Relaxed structures: Pnma TlF3(101) on Fd-3m Si(111)

1 cell of TlF3(101) on 4 of Si(111), with [010] along [1-21]; the film is strained by +1.0% and −4.4% in the plane and +1.9% along its normal. The learned potential PET-MAD placed the film on the substrate, for up to three pairs of terminations. DFT then relaxed up to 6 Å on each side of the interface, with the rest of the substrate held and the rest of the film rigid, and the same atoms of each slab alone.

The interface (60 F, 4 H, 64 Si and 20 Tl atoms), relaxed in r2SCAN+rVV10:
148
Lattice="0 6.6516 0 -7.6806 0 0 0 0 60.48" pbc="T T F"
H -7.669 0.006 7.799
H -3.829 0.006 7.799
H -5.749 3.332 7.799
H -1.909 3.332 7.799
Si -7.672 0.004 9.292
Si -3.832 0.004 9.292
Si -5.752 3.33 9.292
Si -1.912 3.33 9.292
Si -5.753 1.111 10.049
Si -1.913 1.111 10.049
Si -7.673 4.437 10.049
Si -3.833 4.437 10.049
Si -5.751 1.112 12.398
Si -1.911 1.112 12.398
Si -7.671 4.438 12.398
Si -3.831 4.438 12.398
Si -7.671 2.22 13.177
Si -3.831 2.22 13.177
Si -5.751 5.546 13.177
Si -1.911 5.546 13.177
Si -3.84 2.217 15.524
Si 0 2.217 15.524
Si -5.76 5.543 15.524
Si -1.92 5.543 15.524
Si -3.84 0 16.308
Si 0 0 16.308
Si -5.76 3.326 16.308
Si -1.92 3.326 16.308
Si -3.84 0 18.659
Si 0 0 18.659
Si -5.76 3.326 18.659
Si -1.92 3.326 18.659
Si -5.76 1.109 19.443
Si -1.92 1.109 19.443
Si -3.84 4.434 19.443
Si 0 4.434 19.443
Si -5.76 1.109 21.795
Si -1.92 1.109 21.795
Si -3.84 4.434 21.795
Si 0 4.434 21.795
Si -3.84 2.217 22.579
Si 0 2.217 22.579
Si -5.76 5.543 22.579
Si -1.92 5.543 22.579
Si -3.84 2.217 24.93
Si 0 2.217 24.93
Si -5.76 5.543 24.93
Si -1.92 5.543 24.93
Si -3.84 0 25.714
Si 0 0 25.714
Si -5.76 3.326 25.714
Si -1.92 3.326 25.714
Si -5.771 3.341 28.09
Si -1.933 3.378 28.066
Si -7.668 6.638 28.058
Si -3.861 6.635 28.062
Si -1.924 1.135 28.702
Si -5.764 1.113 28.853
Si -3.862 4.437 28.941
Si -0.008 4.443 28.93
Si -1.916 1.158 30.994
Si -5.764 1.107 31.208
Si -0.015 4.466 31.329
Si -3.867 4.446 31.352
Si -3.804 2.167 31.923
Si -0.033 2.195 31.917
Si -1.951 5.668 31.907
Si -5.781 5.584 32.115
F -2.021 6.196 33.435
F -3.645 1.781 33.488
F -0.132 1.903 33.487
F -3.217 4.174 34.444
F -0.411 4.288 34.492
Tl -6.083 5.532 34.711
F -5.578 3.272 34.869
F -0.307 0.112 35.375
F -5.28 0.795 35.563
Tl -1.869 5.295 35.757
Tl -3.865 2.468 35.961
F -2.767 0.567 36.276
Tl -7.273 2.207 36.317
F -1.88 3.11 36.498
F -6.56 5.169 36.832
F -3.92 4.79 36.874
F -4.973 2.272 37.844
F -1.577 5.441 37.997
F -0.061 0.837 38.264
F -7.647 3.397 38.374
Tl -3.582 5.475 38.911
Tl -7.212 5.473 39.055
F -5.369 0.105 39.324
F -2.89 0.894 39.295
F -2.885 3.36 39.29
F -5.362 4.26 39.51
Tl -1.004 2.154 39.843
Tl -4.629 2.148 40.11
F -0.594 0.067 40.664
F -0.589 4.259 40.654
F -6.672 2.183 40.783
F -3.139 5.43 41.025
F -2.125 2.189 41.682
F -6.288 5.437 41.932
F -4.689 0.903 42.047
F -4.697 3.361 42.05
Tl -0.647 5.47 42.599
Tl -4.274 5.465 42.866
F -7.627 0.888 43.205
F -7.654 3.356 43.163
F -2.393 0.071 43.273
F -2.373 4.257 43.289
Tl -5.756 2.154 43.607
Tl -1.7 2.148 43.874
F -5.345 0.067 44.428
F -5.34 4.259 44.418
F -3.743 2.183 44.547
F -0.21 5.43 44.789
F -6.876 2.189 45.446
F -3.359 5.437 45.696
F -1.76 0.903 45.811
F -1.768 3.361 45.814
Tl -5.398 5.47 46.363
Tl -1.344 5.465 46.63
F -4.725 3.356 46.927
F -7.125 0.052 47.035
F -4.698 0.888 46.969
F -7.129 4.257 47.079
Tl -2.839 2.138 47.324
Tl -6.454 2.139 47.681
F -2.455 0.048 48.121
F -2.473 4.235 48.107
F -0.831 2.148 48.238
F -4.942 5.444 48.67
F -3.898 2.142 49.216
F -0.48 5.461 49.399
F -6.479 0.919 49.61
F -6.477 3.35 49.62
Tl -2.566 5.457 49.997
Tl -6.187 5.46 50.452
F -1.687 0.785 50.623
F -1.69 3.483 50.623
F -4.129 0.018 50.993
F -4.136 4.26 51.009
Tl -7.487 2.133 51.34
Tl -3.342 2.134 51.375
F -7.057 0.121 51.99
F -7.061 4.144 51.986
F -5.258 2.134 52.225
F -1.616 2.137 52.753

The strained slab of Pnma TlF3(101) alone (60 F and 20 Tl atoms), relaxed in r2SCAN+rVV10:
80
Lattice="0 6.6516 0 -7.6806 0 0 0 0 33.6" pbc="T T F"
F -0.637 5.562 7.311
F -4.671 5.563 7.875
F -2.866 0.925 8.073
F -2.87 3.546 8.066
Tl -6.614 5.566 8.681
Tl -2.47 5.561 8.72
F -5.829 1.033 9.027
F -5.829 3.453 9.038
F -0.592 0.265 9.45
F -0.593 4.211 9.442
Tl -3.768 2.238 9.603
Tl -7.382 2.24 10.072
F -3.503 0.136 10.438
F -3.503 4.341 10.432
F -1.804 2.234 10.683
F -6.063 5.565 10.829
F -5.066 2.232 11.363
F -1.456 5.567 11.785
F -7.491 1.012 11.94
F -7.504 3.48 11.931
Tl -3.518 5.561 12.355
Tl -7.142 5.57 12.717
F -2.866 1.006 12.995
F -2.86 3.451 12.953
F -5.268 0.147 13.098
F -5.262 4.327 13.08
Tl -0.986 2.244 13.401
Tl -4.611 2.238 13.668
F -0.576 0.158 14.222
F -0.571 4.35 14.212
F -6.654 2.273 14.34
F -3.121 5.521 14.583
F -2.107 2.279 15.24
F -6.27 5.527 15.49
F -4.671 0.994 15.605
F -4.679 3.451 15.608
Tl -0.629 5.56 16.157
Tl -4.256 5.555 16.424
F -7.636 3.446 16.721
F -2.375 0.161 16.831
F -7.609 0.978 16.763
F -2.355 4.347 16.847
Tl -5.738 2.244 17.165
Tl -1.682 2.238 17.432
F -5.327 0.158 17.986
F -5.322 4.35 17.976
F -3.725 2.273 18.104
F -0.192 5.521 18.347
F -6.858 2.279 19.004
F -3.341 5.527 19.253
F -1.742 0.994 19.369
F -1.75 3.451 19.372
Tl -5.38 5.56 19.921
Tl -1.326 5.555 20.187
F -4.68 0.978 20.527
F -4.707 3.446 20.485
F -7.107 0.143 20.593
F -7.111 4.347 20.636
Tl -2.821 2.228 20.882
Tl -6.436 2.23 21.238
F -2.437 0.138 21.679
F -2.455 4.325 21.664
F -0.813 2.238 21.796
F -4.924 5.534 22.228
F -3.88 2.233 22.773
F -0.463 5.551 22.957
F -6.46 1.009 23.168
F -6.459 3.441 23.178
Tl -2.548 5.547 23.555
Tl -6.169 5.55 24.01
F -1.669 0.876 24.181
F -1.673 3.574 24.181
F -4.111 0.109 24.55
F -4.118 4.35 24.567
Tl -7.469 2.223 24.898
Tl -3.324 2.225 24.932
F -7.039 0.212 25.548
F -7.043 4.234 25.544
F -5.24 2.225 25.783
F -1.598 2.228 26.311
